Relaxed structures from a DFT study of one Ru atom on free-standing graphene with a six-atom hole (one ring) whose 6 rim atoms are replaced by N

They can include metastable forms and reference structures, such as a clean host or a free molecule. Learned potentials proposed many of the starting structures, and made any amorphous part.

A slab (C60N6Ru, net moment 2 μB), relaxed in r2SCAN+rVV10:
67
Lattice="14.7285 0 0 -7.3642 12.7552 0 0 0 14" pbc="T T F"
C 3.625 0.717 0.038
C 6.138 0.694 0.035
C 8.619 0.697 0.034
C 11.135 0.729 0.034
N 2.447 1.387 0.039
C 4.894 1.395 0.036
C 7.378 1.401 0.034
C 9.861 1.398 0.034
N 12.298 1.405 0.034
C 2.449 2.741 0.037
C 12.299 2.749 0.032
N 0.013 2.815 0.034
C 4.906 2.812 0.036
C 7.377 2.82 0.034
C 9.848 2.815 0.032
C -1.152 3.486 0.032
C 1.18 3.486 0.035
C 3.67 3.506 0.036
C 6.143 3.528 0.035
C 8.609 3.529 0.032
C 11.081 3.513 0.03
C -1.204 4.923 0.03
C 1.237 4.922 0.034
C 3.688 4.937 0.035
C 6.149 4.948 0.035
C 8.608 4.948 0.031
C 11.069 4.939 0.029
C -2.434 5.647 0.029
C 0.017 5.642 0.031
C 2.466 5.647 0.034
C 4.92 5.66 0.035
C 7.378 5.665 0.034
C 9.838 5.657 0.03
C -2.44 7.071 0.029
C 0.018 7.071 0.031
C 2.476 7.073 0.034
C 4.932 7.089 0.036
C 7.38 7.089 0.034
C 9.833 7.083 0.03
C -3.673 7.79 0.03
C -1.211 7.782 0.031
C 1.247 7.784 0.033
C 3.708 7.795 0.035
C 6.163 7.819 0.036
C 8.603 7.808 0.033
C -3.685 9.215 0.032
C -1.216 9.205 0.033
C 1.252 9.206 0.034
C 3.725 9.221 0.036
C 8.569 9.236 0.034
C 6.209 9.253 0.037
C -2.451 9.916 0.034
C 0.019 9.913 0.034
C 2.49 9.92 0.035
N 7.395 9.94 0.037
C -4.905 9.959 0.034
C 4.945 9.98 0.037
N -4.928 11.328 0.037
C -2.475 11.335 0.036
C 0.017 11.332 0.035
C 2.508 11.338 0.035
N 4.956 11.337 0.037
C -3.743 12.012 0.037
C -1.228 12.037 0.036
C 1.259 12.038 0.035
C 3.782 12.012 0.036
Ru 7.67 12.212 0.036

A slab (C60N6Ru, net moment 2 μB), relaxed in r2SCAN+rVV10:
67
Lattice="14.7285 0 0 -7.3642 12.7552 0 0 0 14" pbc="T T F"
Ru -0.281 0.524 0.019
C 3.601 0.723 0.019
C 6.124 0.698 0.019
C 8.612 0.699 0.019
C 11.126 0.723 0.019
N 2.426 1.399 0.02
C 4.875 1.398 0.019
C 7.366 1.404 0.019
C 9.858 1.401 0.019
N 12.311 1.407 0.019
N -0.011 2.796 0.02
C 2.439 2.756 0.02
C 4.893 2.816 0.019
C 7.364 2.823 0.019
C 9.834 2.82 0.019
C 12.288 2.776 0.019
C -1.186 3.5 0.02
C 1.175 3.483 0.02
C 3.659 3.514 0.019
C 6.131 3.53 0.019
C 8.599 3.53 0.019
C 11.068 3.52 0.019
C -1.22 4.928 0.019
C 1.22 4.917 0.02
C 3.675 4.941 0.019
C 11.056 4.946 0.019
C 6.136 4.952 0.019
C 8.594 4.953 0.019
C 0.003 5.647 0.02
C 2.452 5.647 0.02
C -2.45 5.653 0.019
C 4.907 5.662 0.019
C 7.365 5.664 0.019
C 9.823 5.665 0.019
C -2.455 7.078 0.019
C 0.005 7.071 0.02
C 2.463 7.076 0.02
C 4.917 7.088 0.019
C 7.367 7.093 0.019
C 9.817 7.089 0.019
C -3.686 7.797 0.019
C -1.225 7.787 0.019
C 1.235 7.788 0.02
C 3.695 7.799 0.019
C 6.146 7.814 0.019
C 8.588 7.813 0.019
C -3.698 9.222 0.019
C -1.226 9.207 0.019
C 1.24 9.208 0.019
C 3.713 9.229 0.019
C 6.203 9.25 0.019
C 8.535 9.249 0.019
C -2.465 9.921 0.019
C 0.006 9.916 0.019
C 2.477 9.924 0.019
N 7.37 9.921 0.019
C -4.917 9.986 0.019
C 4.934 9.994 0.019
N -4.915 11.331 0.019
C -2.478 11.338 0.019
C 0.005 11.335 0.019
C 2.489 11.341 0.019
N 4.936 11.349 0.019
C -3.752 12.007 0.019
C -1.236 12.039 0.019
C 1.245 12.041 0.019
C 3.759 12.018 0.019

A slab (C60N6Ru), relaxed in r2SCAN+rVV10:
67
Lattice="14.7285 0 0 -7.3642 12.7552 0 0 0 14" pbc="T T F"
C 3.596 0.727 7
C 6.112 0.705 7
C 8.596 0.71 7.001
C 11.113 0.747 7.002
N 2.419 1.401 7.001
C 4.869 1.405 7
C 7.354 1.412 7.001
C 9.837 1.411 7.002
N 12.272 1.423 7.003
N -0.005 2.837 7.003
C 2.428 2.754 7.001
C 4.883 2.823 7
C 7.355 2.831 7
C 9.827 2.827 7.001
C 12.278 2.764 7.003
C -1.17 3.503 7.002
C 1.159 3.505 7.002
C 3.65 3.521 7.001
C 6.122 3.539 7
C 8.587 3.54 7
C 11.061 3.524 7.002
C -1.22 4.936 7.001
C 1.222 4.94 7.001
C 11.053 4.948 7
C 3.672 4.953 7
C 6.13 4.959 6.999
C 8.589 4.957 6.999
C -2.45 5.656 7
C 0.001 5.657 7.001
C 2.451 5.665 7.001
C 4.904 5.677 7
C 7.359 5.675 6.999
C 9.822 5.661 6.999
C -2.451 7.078 6.999
C 0.004 7.086 7
C 2.463 7.09 7
C 4.921 7.11 6.999
C 7.365 7.096 6.998
C 9.823 7.084 6.998
C -3.684 7.789 6.998
C -1.225 7.794 6.999
C 1.233 7.8 7
C 3.696 7.813 7
C 6.155 7.842 6.999
C 8.592 7.804 6.998
C -3.692 9.214 6.997
C -1.231 9.218 6.999
C 1.237 9.221 7
C 3.713 9.239 7
C 8.583 9.218 6.997
C 6.198 9.28 6.999
C -4.912 9.93 6.997
C -2.466 9.924 6.998
C 0.003 9.925 6.999
C 2.477 9.936 7
C 4.936 10.001 7
N 7.409 9.962 6.998
N -4.971 11.319 6.998
C -2.506 11.344 6.999
C -0.006 11.345 7
C 2.49 11.353 7.001
N 4.942 11.36 7.001
Ru 7.842 11.92 6.999
C -3.776 12.026 6.999
C -1.257 12.048 7
C 3.766 12.028 7.001
C 1.237 12.051 7.001
